Relaxed crystal structures

HCl (Cmc21), relaxed in rev-vdW-DF2:
{"group": "Cmc2_1", "cell": {"a": 5.945, "b": 4.914, "c": 5.137}, "sites": [["H", "4a", 0, 0.0608, 0], ["Cl", "4a", 0, 0.2457, 0.1864]]}

HClO (P212121), relaxed in rev-vdW-DF2:
{"group": "P2_12_12_1", "cell": {"a": 4.374, "b": 7.033, "c": 7.195}, "sites": [["O", "4a", 0.0382, 0.2541, 0.0984], ["Cl", "4a", 0.0047, 0.4684, 0.2212], ["H", "4a", 0.3423, 0.251, -0.0214]]}

OH2Cl2 (Cm), relaxed in rev-vdW-DF2:
{"group": "Cm", "cell": {"a": 9.316, "b": 5.982, "c": 3.779, "beta": 131.49}, "sites": [["O", "2a", 0, 0, 0], ["Cl", "2a", 0.3268, 0, 0.2772], ["Cl", "2a", 0.6046, 0, 0.5303], ["H", "4b", 0.0267, 0.1301, 0.1941]]}

(H3O)Cl3 (Cm), relaxed in rev-vdW-DF2:
{"group": "Cm", "cell": {"a": 8.643, "b": 4.82, "c": 5.578, "beta": 99.93}, "sites": [["Cl", "2a", 0, 0, 0], ["Cl", "2a", -0.218, 0, 0.3277], ["Cl", "2a", -0.4014, 0, 0.5162], ["O", "2a", 0.3144, 0, -0.1654], ["H", "2a", 0.2087, 0, -0.1082], ["H", "4b", 0.3771, 0.1753, -0.1032]]}

NH4Cl3 (R3m), relaxed in rev-vdW-DF2:
{"group": "R3m", "cell": {"a": 5.818, "c": 11.226}, "sites": [["N", "3a", 0, 0, 0], ["H", "3a", 0, 0, 0.0929], ["H", "9b", 0.0983, 0.9017, 0.9711], ["Cl", "3a", 0, 0, 0.2888], ["Cl", "3a", 0, 0, 0.512], ["Cl", "3a", 0, 0, 0.7052]]}

NH4Cl3 (R3m), relaxed in r2SCAN+D4:
{"group": "R3m", "cell": {"a": 5.808, "c": 11.185}, "sites": [["N", "3a", 0, 0, 0], ["H", "3a", 0, 0, 0.0923], ["H", "9b", 0.0973, 0.9027, 0.9713], ["Cl", "3a", 0, 0, 0.2877], ["Cl", "3a", 0, 0, 0.5137], ["Cl", "3a", 0, 0, 0.7035]]}

H3Cl3O2 (Cm), relaxed in rev-vdW-DF2:
{"group": "Cm", "cell": {"a": 9.916, "b": 4.323, "c": 8.489, "beta": 118.53}, "sites": [["O", "2a", 0, 0, 0], ["O", "2a", 0.4567, 0, 0.162], ["Cl", "2a", 0.2542, 0, 0.0948], ["Cl", "2a", -0.2653, 0, -0.2648], ["Cl", "2a", -0.4957, 0, -0.4455], ["H", "2a", 0.5034, 0, 0.2944], ["H", "4b", -0.0132, 0.1837, 0.063]]}

H3Cl3O2 (Cm), relaxed in rev-vdW-DF2:
{"group": "Cm", "cell": {"a": 9.81, "b": 4.445, "c": 6.607, "beta": 107.52}, "sites": [["H", "2a", 0, 0, 0], ["H", "4b", 0.1241, 0.3204, 0.2661], ["Cl", "2a", 0.3897, 0, 0.7778], ["Cl", "2a", 0.5503, 0, 0.6399], ["Cl", "2a", 0.8701, 0, 0.2284], ["O", "2a", 0.035, 0, 0.1557], ["O", "2a", 0.6781, 0, 0.34]]}

H3Cl3O2 (Cm), relaxed in r2SCAN+D4:
{"group": "Cm", "cell": {"a": 9.799, "b": 4.568, "c": 6.563, "beta": 107.52}, "sites": [["H", "2a", 0, 0, 0.003], ["H", "4b", 0.123, 0.3289, 0.2743], ["Cl", "2a", 0.3918, 0, 0.7936], ["Cl", "2a", 0.5442, 0, 0.6444], ["Cl", "2a", 0.874, 0, 0.2287], ["O", "2a", 0.034, 0, 0.1579], ["O", "2a", 0.6755, 0, 0.3481]]}
